Relaxed crystal structures

AgTaO3 (R-3c), relaxed in HSE06:
{"group": "R-3c", "cell": {"a": 5.532, "c": 13.757}, "sites": [["Ag", "6a", 0, 0, 0.25], ["Ta", "6b", 0, 0, 0], ["O", "18e", 0.4482, 0, 0.25]]}

AgSbO3 (R-3c), relaxed in HSE06:
{"group": "R-3c", "cell": {"a": 5.498, "c": 13.562}, "sites": [["Ag", "6a", 0, 0, 0.25], ["Sb", "6b", 0, 0, 0], ["O", "18e", 0.4263, 0, 0.25]]}

AlBO3 (R-3c), relaxed in r2SCANh:
{"group": "R-3c", "cell": {"a": 4.453, "c": 13.715}, "sites": [["B", "6a", 0, 0, 0.25], ["Al", "6b", 0, 0, 0], ["O", "18e", 0.3086, 0, 0.25]]}

HgHfO3 (R-3c), relaxed in r2SCANh:
{"group": "R-3c", "cell": {"a": 5.581, "c": 14.412}, "sites": [["Hg", "6a", 0, 0, 0.25], ["Hf", "6b", 0, 0, 0], ["O", "18e", 0.3965, 0, 0.25]]}

HgHfO3 (R-3c), relaxed in HSE06:
{"group": "R-3c", "cell": {"a": 5.58, "c": 14.506}, "sites": [["Hg", "6a", 0, 0, 0.25], ["Hf", "6b", 0, 0, 0], ["O", "18e", 0.3957, 0, 0.25]]}

HgHfO3 (P-1), relaxed in HSE06:
{"group": "P-1", "cell": {"a": 3.983, "b": 5.987, "c": 8.153, "alpha": 58, "beta": 86.18, "gamma": 69.07}, "sites": [["Hg", "2i", 0.1189, 0.1671, 0.0983], ["Hf", "2i", 0.3382, 0.3588, 0.4104], ["O", "2i", 0.2326, 0.6845, 0.1315], ["O", "2i", 0.1909, 0.5954, 0.5484], ["O", "2i", 0.4413, 0.0638, 0.3272]]}

HgHfO3 (P21/m), relaxed in HSE06:
{"group": "P2_1/m", "cell": {"a": 5.623, "b": 3.286, "c": 8.863, "beta": 107.58}, "sites": [["Hg", "2e", 0.7037, 0.75, 0.4174], ["Hf", "2e", 0.0471, 0.25, 0.1672], ["O", "2e", 0.1792, 0.75, 0.0734], ["O", "2e", 0.8657, 0.75, 0.2413], ["O", "2e", 0.3494, 0.25, 0.364]]}
